Crystal record: K2Au2TiSe4 (C222)

This crystal was derived from K2Ag2TiSe4 (C222; itself a constructed crystal) by replacing Ag by Au.

Structure relaxed by HSE06 in the program VASP. Relaxed separately: r2SCAN (VASP), the machine-learned potential SevenNet-l3i5+D3(BJ) and rSCAN (VASP).

Computing times, on virtual CPUs of a shared Intel Xeon server
Method | k-points | One run
HSE06 (VASP) | 2×2×2 | 5.6 min on 4 CPUs
r2SCAN (VASP) | 5×5×4 | 4.8 min on 8 CPUs
rSCAN (VASP) | 5×5×4 | 3.6 min on 2 CPUs
TASK (VASP) | 5×5×4 | 28 min on 1 CPU
B3PW91 (VASP) | 3×3×3 | 4.7 min on 12 CPUs
HSE06+BSE (VASP) | 5×5×5 | 75 min on 16 CPUs
SevenNet-l3i5+D3(BJ) | n/a | under 1 s on 1 CPU
One run is the wall time to compute the 9-atom cell from scratch, at fixed geometry with those k-points, plus any analysis of its bands, orbitals and charges, which differs between methods. Semilocal runs correct the energies, forces and stresses of HSE06 (VASP) for a coarse k-mesh, and a single run's time leaves them out. The time of a method with +BSE in its name includes its semilocal bands and screening, but not the run whose gap it borrows.

Optical values are for the mean permittivity over polarisations, from direct transitions, broadened by 0.1 eV or more, and lack excitons, local fields and phonons. They have a k-mesh of their own (8×8×6), which can leave them a few per cent off. For HSE06 they come from its own bands, often on a coarser mesh. The onset of absorption is not the band gap. In tests on known crystals, it was typically 23% too low in PBEsol and 8% too low in r2SCAN, but 9% too high with the hybrid HSE06. In tests on transparent crystals, the index at 589 nm was typically 11% too high in PBEsol and 6% too high in r2SCAN, and 3 or 4% off with the hybrid HSE06. In tests on known crystals, the index and extinction at 193 nm were typically 0.1 off, and at times 0.6. A method whose gap is too narrow can find absorption in a crystal that is really transparent at that wavelength. The HSE06 k-mesh is coarse, which can put its gap about 0.1 eV off.

data_K2Au2TiSe4
_symmetry_space_group_name_H-M 'C222'
_symmetry_Int_Tables_number 21
_cell_length_a 6.077
_cell_length_b 13.478
_cell_length_c 6.052
_cell_angle_alpha 90
_cell_angle_beta 90
_cell_angle_gamma 90
loop_
_atom_site_label
_atom_site_fract_x
_atom_site_fract_y
_atom_site_fract_z
K1 0.25 0.25 0.2579
Ti1 0 0.5 0
Se1 0.2233 0.6101 0.2232
Au1 0 0 0
Au2 0 0.5 0.5

Property | HSE06 | r2SCAN | SevenNet-l3i5+D3(BJ) | rSCAN
Band gap (eV) | 1.58 | 1.13 | n/a | 1.12
Formation energy (eV/atom) | −0.975 | −0.991 | −0.852 | −0.974
Volume per atom (Å³) | 27.54 | 27.12 | 26.17 | 27.14
Onset of strong absorption (10 per μm), in eV | 2.63 | 1.97 | n/a | 1.97
Reflectance at 589 nm (%) | 22.6 | 31.4 | n/a | 31.6
Refractive index at 589 nm | 2.81 | 3.38 | n/a | 3.38
Extinction coefficient at 193 nm | 1.20 | 1.27 | n/a | 1.29
Harmonic-mean electron mass (m_e) | n/a | n/a | n/a | 0.479

In HSE06 the gap is indirect. TASK in the program VASP disagrees on the harmonic-mean electron mass, giving 0.878 m_e. LDA in the program Quantum ESPRESSO disagrees on the band gap, giving 0.55 eV.

At 0 K, SevenNet-l3i5+D3(BJ) finds a vibration that is very soft or unstable.